Relaxed structures: I4/m Nb21S8(100) on Fm-3m ZrN(100)

1 cell of Nb21S8(100) on 5 of ZrN(100), with [001] along [011]; the film is strained by −3.6% and −3.6% in the plane and +4.0% along its normal. The learned potential PET-MAD placed the film on the substrate, for up to three pairs of terminations. DFT then relaxed up to 6 Å on each side of the interface, with the rest of the substrate held and the rest of the film rigid, and the same atoms of each slab alone.

The interface (30 N, 42 Nb, 16 S and 30 Zr atoms), relaxed in r2SCAN+rVV10:
118
Lattice="3.2387 0 0 0 16.1933 0 0 0 43.2" pbc="T T F"
N 0.004 0.001 6.632
N 0.004 3.24 6.632
N 0.004 6.478 6.632
N 0.004 9.717 6.632
N 0.004 12.956 6.632
Zr 1.621 1.62 6.835
Zr 1.621 4.858 6.835
Zr 1.621 8.097 6.835
Zr 1.621 11.336 6.835
Zr 1.621 14.574 6.835
Zr 3.238 -0.001 9.02
N 1.621 1.619 8.987
Zr 3.238 3.238 9.02
N 1.621 4.857 8.987
Zr 3.238 6.476 9.02
N 1.621 8.096 8.987
Zr 3.238 9.715 9.02
N 1.621 11.335 8.987
Zr 3.238 12.954 9.02
N 1.621 14.573 8.987
N 0 0 11.296
Zr 1.619 1.619 11.296
N 0 3.239 11.296
Zr 1.619 4.858 11.296
N 0 6.477 11.296
Zr 1.619 8.097 11.296
N 0 9.716 11.296
Zr 1.619 11.335 11.296
N 0 12.955 11.296
Zr 1.619 14.574 11.296
Zr 0 0 13.587
N 1.619 1.619 13.587
Zr 0 3.239 13.587
N 1.619 4.858 13.587
Zr 0 6.477 13.587
N 1.619 8.097 13.587
Zr 0 9.716 13.587
N 1.619 11.335 13.587
Zr 0 12.955 13.587
N 1.619 14.574 13.587
Zr 1.615 14.534 15.808
N 3.232 0.004 15.873
Zr 1.612 1.651 15.868
Zr 1.609 4.863 15.926
Zr 1.609 8.085 15.862
Zr 1.608 11.328 15.924
N 3.228 12.929 15.949
N 3.229 3.254 15.952
N 3.228 6.47 15.959
N 3.228 9.711 15.955
N 1.607 14.564 17.915
N 1.603 1.611 18.116
N 1.601 8.081 18.085
Zr 3.235 16.176 18.094
N 1.6 4.874 18.197
Zr 3.219 9.632 18.245
N 1.594 11.314 18.155
Zr 3.218 3.235 18.283
Zr 3.222 6.51 18.293
Zr 3.214 13.007 18.344
Nb 1.585 1.57 20.348
Nb 1.584 4.769 20.419
Nb 1.571 11.057 20.383
S 1.543 13.565 20.482
Nb 3.153 15.378 20.726
S 1.557 8.831 21.205
S 3.198 3.107 21.448
Nb 3.182 6.99 21.669
Nb 3.167 12.6 22.101
S 1.56 5.506 22.826
Nb 1.554 14.968 22.785
Nb 3.18 9.905 22.99
Nb 3.182 0.992 23.103
Nb 1.568 3.162 23.485
Nb 1.558 7.719 23.97
Nb 1.554 12.246 24.442
Nb 3.178 5.492 24.825
Nb 3.175 14.553 24.944
S 1.554 9.938 25.041
Nb 1.557 0.496 25.456
Nb 3.177 2.655 25.997
S 3.175 12.37 26.332
S 1.557 6.678 26.374
Nb 3.173 8.544 26.351
Nb 1.557 13.974 27.218
Nb 1.556 4.512 27.396
Nb 1.557 10.798 27.404
S 1.558 1.88 27.688
Nb 3.178 16.154 27.939
Nb 1.555 7.469 28.763
S 3.175 5.549 29.01
Nb 3.177 2.916 29.301
Nb 3.178 12.842 29.302
Nb 3.176 9.648 29.48
S 3.177 0.757 30.331
S 1.557 11.261 30.358
Nb 1.558 15.084 30.356
Nb 1.556 4.78 30.701
Nb 3.175 6.945 31.302
S 3.18 13.671 31.623
Nb 1.557 1.928 31.835
Nb 1.557 9.091 31.799
Nb 3.174 11.373 32.352
Nb 3.177 15.874 32.732
Nb 3.177 4.277 33.179
Nb 1.559 6.475 33.636
Nb 1.558 13.654 33.607
S 3.177 1.976 33.711
Nb 3.178 8.572 34.123
Nb 1.563 10.691 34.706
Nb 1.558 0.542 34.904
S 1.56 4.339 35.194
S 3.175 14.844 35.213
Nb 3.184 12.466 35.709
Nb 3.181 6.024 35.941
Nb 3.18 2.672 35.953
Nb 1.564 8.185 36.485
S 3.182 10.096 36.587

The strained slab of I4/m Nb21S8(100) alone (42 Nb and 16 S atoms), relaxed in r2SCAN+rVV10:
58
Lattice="3.2387 0 0 0 16.1933 0 0 0 30.24" pbc="T T F"
S 1.233 13.534 6.856
Nb 2.852 15.491 7.026
Nb 1.233 1.481 7.444
Nb 1.233 4.729 7.511
Nb 1.232 11.123 7.696
S 1.232 8.786 8.186
S 2.852 3.101 8.353
Nb 2.852 6.912 8.602
Nb 2.852 12.903 8.744
Nb 1.233 15.058 9.296
S 1.232 5.459 9.743
Nb 2.853 0.949 9.84
Nb 2.851 9.927 9.895
Nb 1.233 3.151 10.354
Nb 1.232 7.74 10.779
Nb 1.232 12.261 11.079
Nb 2.853 14.527 11.621
Nb 2.852 5.515 11.652
S 1.231 9.974 11.864
Nb 1.234 0.451 12.183
Nb 2.854 2.66 12.764
S 1.233 6.683 13.142
Nb 2.85 8.549 13.119
S 2.851 12.374 13.1
Nb 1.233 13.979 13.986
Nb 1.232 4.516 14.164
Nb 1.233 10.803 14.172
S 1.234 1.885 14.456
Nb 2.855 16.159 14.707
Nb 1.231 7.474 15.531
S 2.852 5.553 15.778
Nb 2.853 2.92 16.069
Nb 2.854 12.847 16.07
Nb 2.852 9.653 16.248
S 2.854 0.762 17.098
S 1.233 11.265 17.126
Nb 1.234 15.089 17.124
Nb 1.232 4.785 17.469
Nb 2.851 6.95 18.07
S 2.856 13.676 18.39
Nb 1.233 1.933 18.603
Nb 1.233 9.095 18.567
Nb 2.85 11.378 19.12
Nb 2.854 15.879 19.5
Nb 2.853 4.282 19.947
Nb 1.235 6.479 20.404
Nb 1.235 13.659 20.375
S 2.854 1.981 20.479
Nb 2.854 8.577 20.891
Nb 1.239 10.696 21.473
Nb 1.234 0.547 21.672
S 1.236 4.344 21.962
S 2.851 14.849 21.981
Nb 2.86 12.471 22.477
Nb 2.857 2.676 22.721
Nb 2.857 6.028 22.709
Nb 1.24 8.19 23.253
S 2.859 10.1 23.355
